Relaxed point defects in TlScW2O8 (P2/c)

Each is one defect in a periodic cell, named by the atoms that it adds and removes. Nearby atoms may have rearranged, and its site needn't be the most stable one. Unless it was free, the lattice is the bulk crystal's, which may come from another functional.

One Tl vacancy (O64Sc8Tl7W16), relaxed in r2SCAN:
95
Lattice="0.2003 5.8302 -10.0653 -0.4005 0 20.1307 10.9475 -11.6605 10.1377" pbc="T T T"
O 1.302 3.65 -7.04
O 1.247 2.187 -4.523
W 2.511 1.051 -3.765
Sc 0.075 3.986 -3.775
O 1.363 0.67 -2.235
O 1.178 3.645 -2.019
O 7.552 -2.177 -1.8
O 3.347 0.506 -0.257
O 1.313 -0.689 0.283
O 1.126 2.179 0.49
O 7.504 -3.676 0.716
W 8.683 -4.794 1.313
Tl 5.549 -1.615 1.294
W 2.391 1.055 1.263
O 3.304 -0.515 2.26
O 1.257 0.673 2.799
O 7.772 -5.311 2.861
O 1.081 3.642 3.011
O 7.457 -2.179 3.226
Tl 5.499 -4.312 3.75
W 2.376 -1.056 3.788
O 3.546 -2.177 4.389
O 9.749 -5.155 4.84
O 3.26 0.514 4.778
O 1.222 -0.678 5.318
O 7.696 -6.353 5.356
O 1.048 2.186 5.529
O 7.411 -3.675 5.723
Tl 5.452 -1.643 6.301
W 2.313 1.056 6.298
Sc -0.125 3.984 6.291
W 8.585 -4.774 6.356
O 3.488 -3.677 6.915
O 9.675 -6.508 7.336
O 3.201 -0.523 7.298
O 1.148 0.675 7.814
O 7.638 -5.316 7.876
O 0.993 3.643 8.051
O 7.391 -2.183 8.235
W 2.263 -1.071 8.82
Sc -0.167 1.86 8.806
Sc 10.968 -9.799 8.865
W 8.521 -6.886 8.866
Tl 5.381 -4.014 9.029
O 3.407 -2.19 9.431
O 9.796 -8.011 9.629
O 3.126 0.52 9.793
O 9.64 -5.157 9.855
O 7.593 -6.345 10.394
O 1.108 -0.686 10.354
O 0.942 2.172 10.574
O 7.344 -3.66 10.792
W 2.214 1.036 11.341
Sc -0.219 3.958 11.33
Sc 10.916 -7.703 11.389
W 8.506 -4.776 11.391
O 3.354 -3.66 11.927
O 9.755 -9.488 12.145
O 3.089 -0.516 12.333
O 9.584 -6.519 12.371
O 7.55 -5.325 12.911
O 1.047 0.684 12.868
O 7.29 -2.19 13.288
Tl 5.316 -4.014 13.69
W 2.163 -1.065 13.834
Sc 10.864 -9.801 13.913
W 8.428 -6.895 13.901
Sc -0.271 1.861 13.854
O 3.306 -2.183 14.484
O 9.704 -8.017 14.669
O 3.055 0.507 14.843
O 9.534 -5.16 14.889
O 7.499 -6.359 15.428
O 1.006 -0.667 15.376
O 7.209 -3.677 15.804
W 8.387 -4.78 16.419
Tl 5.245 -1.643 16.418
O 3.286 -3.675 16.996
O 9.649 -9.474 17.19
O 9.491 -6.497 17.408
O 2.997 -0.529 17.357
O 7.442 -5.323 17.942
W 2.069 -1.065 18.883
W 8.334 -6.895 18.951
Tl 5.198 -4.312 18.969
O 3.24 -2.179 19.493
O 9.616 -8.019 19.709
O 9.45 -5.147 19.917
O 7.408 -6.346 20.452
O 3.193 -3.676 22.004
O 9.571 -9.481 22.23
O 9.389 -6.516 22.431
W 8.234 -6.901 23.964
O 9.519 -8.015 24.738
O 9.45 -9.473 27.243
